Relaxed surfaces of ZrTaO4 (P21/c)

Miller indices refer to the conventional cell with roughly a = 5.8 Å, b = 4.9 Å, c = 5.8 Å, beta = 114.5°. A slab's termination, or an adsorbate's site, needn't be the most stable one. Unless it was free, the lattice is the bulk crystal's, which may come from another functional.

A (11-1) slab with H added as an adsorbate (1 H, 24 O, 6 Ta and 6 Zr atoms), relaxed in RPBE with the first 24 atoms held:
37
Lattice="6.3271 0 0 -3.1543 6.9691 0 0 0 24.8126" pbc="T T F"
O -0.069 3.419 6.355
O 3.259 3.607 6.382
O 1.486 5.63 7.278
O 1.697 1.29 7.433
O 4.654 1.462 7.435
Zr 1.609 3.415 7.509
Ta -1.541 3.586 7.511
O -1.469 5.628 7.52
Zr 6.223 0.011 7.796
Ta 3.275 0.014 7.856
O -0.051 3.497 9.022
O 3.23 3.524 9.083
O -0.142 6.888 9.725
O 0.134 0.035 9.752
O 1.706 2.039 11.098
O 1.675 4.875 11.138
O 4.652 2.086 11.175
Zr 0 3.48 11.156
Ta 3.164 3.48 11.156
O -1.706 4.922 11.215
Ta -1.577 6.965 11.156
Zr 1.586 6.965 11.156
O 0.142 0.073 12.588
O -0.134 6.926 12.561
O 3.08 3.442 13.197
O 0.045 3.488 13.257
Zr -0.072 6.954 14.527
O 1.492 1.372 14.695
Ta 1.536 3.418 14.748
Zr 4.714 3.485 14.737
O -1.682 5.619 14.736
O 1.611 5.555 14.72
Ta 3.069 6.928 14.675
O 4.746 1.298 14.755
O 3.061 3.398 15.875
O 0.047 3.517 15.899
H 0.11 0.056 16.465

A (11-1) slab with H added as an adsorbate (1 H, 24 O, 6 Ta and 6 Zr atoms), relaxed in RPBE with the first 24 atoms held:
37
Lattice="6.3271 0 0 -3.1543 6.9691 0 0 0 24.8126" pbc="T T F"
O -0.069 3.419 6.355
O 3.259 3.607 6.382
O 1.486 5.63 7.278
O 1.697 1.29 7.433
O 4.654 1.462 7.435
Zr 1.609 3.415 7.509
Ta -1.541 3.586 7.511
O -1.469 5.628 7.52
Zr 6.223 0.011 7.796
Ta 3.275 0.014 7.856
O -0.051 3.497 9.022
O 3.23 3.524 9.083
O -0.142 6.888 9.725
O 0.134 0.035 9.752
O 1.706 2.039 11.098
O 1.675 4.875 11.138
O 4.652 2.086 11.175
Zr 0 3.48 11.156
Ta 3.164 3.48 11.156
O -1.706 4.922 11.215
Ta -1.577 6.965 11.156
Zr 1.586 6.965 11.156
O 0.142 0.073 12.588
O -0.134 6.926 12.561
O 3.098 3.452 13.199
O 0.042 3.482 13.261
Ta 3.149 6.965 14.465
O 1.669 5.587 14.642
Ta 1.555 3.526 14.746
Zr 3.13 0.086 14.798
O 4.84 1.325 14.81
O 1.449 1.386 14.761
Zr -1.587 3.511 14.757
O -1.733 5.672 14.805
O 3.068 3.403 15.874
O 0.064 3.582 15.899
H 0.03 6.724 16.656

A (11-1) slab with C added as an adsorbate (1 C, 24 O, 6 Ta and 6 Zr atoms), relaxed in RPBE with the first 24 atoms held:
37
Lattice="6.3271 0 0 -3.1543 6.9691 0 0 0 24.8126" pbc="T T F"
O -0.069 3.419 6.355
O 3.259 3.607 6.382
O 1.486 5.63 7.278
O 1.697 1.29 7.433
O 4.654 1.462 7.435
Zr 1.609 3.415 7.509
Ta -1.541 3.586 7.511
O -1.469 5.628 7.52
Zr 6.223 0.011 7.796
Ta 3.275 0.014 7.856
O -0.051 3.497 9.022
O 3.23 3.524 9.083
O -0.142 6.888 9.725
O 0.134 0.035 9.752
O 1.706 2.039 11.098
O 1.675 4.875 11.138
O 4.652 2.086 11.175
Zr 0 3.48 11.156
Ta 3.164 3.48 11.156
O -1.706 4.922 11.215
Ta -1.577 6.965 11.156
Zr 1.586 6.965 11.156
O 0.142 0.073 12.588
O -0.134 6.926 12.561
O 3.097 3.495 13.173
O 0.061 3.54 13.251
O 4.735 1.398 13.998
O 1.713 5.628 14.486
Zr 3.191 0.026 14.638
Ta 0.038 0.118 14.567
O 1.543 1.445 14.717
Ta 1.606 3.618 14.667
Zr 4.782 3.376 14.865
O -1.692 5.796 15.028
C 4.864 1.191 15.568
O 3.051 3.573 15.872
O 0.161 3.742 15.885

A (11-1) slab with C added as an adsorbate (1 C, 24 O, 6 Ta and 6 Zr atoms), relaxed in RPBE with the first 24 atoms held:
37
Lattice="6.3271 0 0 -3.1543 6.9691 0 0 0 24.8126" pbc="T T F"
O -0.069 3.419 6.355
O 3.259 3.607 6.382
O 1.486 5.63 7.278
O 1.697 1.29 7.433
O 4.654 1.462 7.435
Zr 1.609 3.415 7.509
Ta -1.541 3.586 7.511
O -1.469 5.628 7.52
Zr 6.223 0.011 7.796
Ta 3.275 0.014 7.856
O -0.051 3.497 9.022
O 3.23 3.524 9.083
O -0.142 6.888 9.725
O 0.134 0.035 9.752
O 1.706 2.039 11.098
O 1.675 4.875 11.138
O 4.652 2.086 11.175
Zr 0 3.48 11.156
Ta 3.164 3.48 11.156
O -1.706 4.922 11.215
Ta -1.577 6.965 11.156
Zr 1.586 6.965 11.156
O 0.142 0.073 12.588
O -0.134 6.926 12.561
O 3.111 3.416 13.174
O 0.09 3.433 13.251
O 1.602 5.561 13.938
O 4.844 1.264 14.559
Zr 0.019 6.936 14.623
Ta 3.208 6.881 14.555
Zr 4.767 3.364 14.656
O -1.635 5.557 14.729
Ta 1.577 3.665 14.849
O 1.457 1.168 15.003
C 1.693 5.698 15.516
O 3.127 3.195 15.833
O 0.032 3.384 15.897

A (11-1) slab with O added as an adsorbate (25 O, 6 Ta and 6 Zr atoms), relaxed in RPBE with the first 24 atoms held:
37
Lattice="6.3271 0 0 -3.1543 6.9691 0 0 0 24.8126" pbc="T T F"
O -0.069 3.419 6.355
O 3.259 3.607 6.382
O 1.486 5.63 7.278
O 1.697 1.29 7.433
O 4.654 1.462 7.435
Zr 1.609 3.415 7.509
Ta -1.541 3.586 7.511
O -1.469 5.628 7.52
Zr 6.223 0.011 7.796
Ta 3.275 0.014 7.856
O -0.051 3.497 9.022
O 3.23 3.524 9.083
O -0.142 6.888 9.725
O 0.134 0.035 9.752
O 1.706 2.039 11.098
O 1.675 4.875 11.138
O 4.652 2.086 11.175
Zr 0 3.48 11.156
Ta 3.164 3.48 11.156
O -1.706 4.922 11.215
Ta -1.577 6.965 11.156
Zr 1.586 6.965 11.156
O 0.142 0.073 12.588
O -0.134 6.926 12.561
O 3.103 3.447 13.205
O 0.084 3.519 13.266
Zr 3.164 0.006 14.507
O 4.771 1.331 14.742
Zr -1.555 3.494 14.744
O 1.636 5.598 14.715
O 1.576 1.394 14.782
Ta 1.593 3.496 14.753
O -1.578 5.658 14.825
Ta 0.01 0.016 15.067
O 0.099 3.518 15.9
O 3.105 3.477 15.875
O 6.296 0.03 16.798

A (11-1) slab (24 O, 6 Ta and 6 Zr atoms, net moment 1.5 μB), relaxed in r2SCAN:
36
Lattice="6.2959 0 0 3.1629 6.8577 0 0 0 24.6476" pbc="T T F"
O 6.233 3.365 7.597
O 3.252 3.556 7.624
O 7.783 5.53 8.501
O 1.693 1.267 8.676
O 4.636 1.448 8.662
Zr 1.607 3.37 8.739
Ta 4.768 3.52 8.731
O 4.845 5.539 8.767
Zr 6.202 0.007 9.005
Ta 3.267 0.012 9.081
O 6.25 3.438 10.223
O 3.223 3.47 10.286
O 0.135 0.026 10.945
O 6.159 6.777 10.925
O 1.693 2.025 12.255
O 4.63 2.061 12.346
Ta 3.148 3.423 12.324
Zr 6.296 3.423 12.324
O 7.962 4.785 12.301
Ta 4.729 6.852 12.324
Zr 7.877 6.852 12.324
O 4.603 4.821 12.393
O 0.137 0.069 13.723
O 6.161 6.819 13.702
O 3.073 3.375 14.362
O 6.341 3.408 14.424
Zr 6.389 6.839 15.643
Ta 9.324 6.834 15.566
O 1.451 1.307 15.88
Ta 7.824 3.326 15.917
Zr 4.689 3.475 15.908
O 7.956 5.397 15.985
O 4.603 5.579 15.972
O 4.808 1.315 16.147
O 3.044 3.29 17.023
O 6.359 3.481 17.05

A (010) slab (24 O, 6 Ta and 6 Zr atoms, net moment 2 μB), relaxed in r2SCAN:
36
Lattice="5.793 0 0 2.3556 5.2746 0 0 0 29.1427" pbc="T T F"
O 4.427 1.133 7.524
O 2.779 3.567 7.507
Zr 0.041 0.034 8.505
Ta 3.937 2.588 8.641
O 4.216 4.453 9.358
O 5.762 2.047 9.463
O 7.059 4.476 9.816
O 2.779 1.884 9.92
Ta 6.876 2.781 11.019
Zr 5.332 5.142 11.031
O 1.081 0.791 11.792
O 5.155 3.228 12.018
O 2.476 3.166 12.403
O 3.91 0.892 12.527
Zr 7.978 5.139 13.112
Ta 4.041 2.618 13.509
O 5.655 1.785 14.301
O 3.878 4.366 14.362
O 2.759 1.785 14.842
O 6.774 4.366 14.781
Ta 6.938 2.618 15.634
Zr 5.081 5.139 16.031
O 1.014 0.892 16.616
O 5.373 3.166 16.739
O 2.258 3.228 17.124
O 3.977 0.791 17.35
Ta 3.98 2.781 18.124
Zr 2.435 5.142 18.112
O 5.675 1.884 19.223
O 4.162 4.476 19.326
O 2.866 2.047 19.68
O 7.112 4.453 19.785
Ta 6.834 2.588 20.502
Zr 2.937 0.034 20.637
O 1.53 1.133 21.619
O 5.675 3.567 21.635

A (10-1) slab (24 O, 6 Ta and 6 Zr atoms, net moment 1.8 μB), relaxed in r2SCAN:
36
Lattice="4.8448 0 0 0 6.2959 0 0 0 29.0743" pbc="T T F"
O 0.557 4.649 7.49
O 0.758 1.592 7.604
Ta 0.236 3.128 8.526
Zr 4.624 6.274 8.646
O 3.678 1.811 9.172
O 3.678 4.472 9.279
O 1.389 3.224 10.013
O 1.208 6.206 9.99
Zr 2.542 1.439 10.835
Ta 2.549 4.891 10.825
O 3.471 3.238 11.803
O 3.546 6.195 12.065
O 1.032 1.491 12.41
O 1.102 4.85 12.41
Zr 0.101 3.192 13.189
Ta 0.098 0.012 13.378
O 4.043 1.552 14.281
O 4.154 4.777 14.349
O 1.732 3.13 14.726
O 1.62 0.06 14.794
Ta 2.52 1.6 15.696
Zr 2.523 4.715 15.885
O 3.454 0.12 16.664
O 3.525 3.058 16.665
O 1.124 1.713 17.009
O 1.048 4.669 17.271
Zr 0.119 0.173 18.239
Ta 0.126 3.017 18.25
O 3.631 1.701 19.085
O 3.812 4.683 19.062
O 1.256 3.435 19.795
O 1.256 6.096 19.903
Zr 2.202 1.634 20.429
Ta 2.659 4.78 20.548
O 3.181 0.019 21.47
O 2.979 3.258 21.584
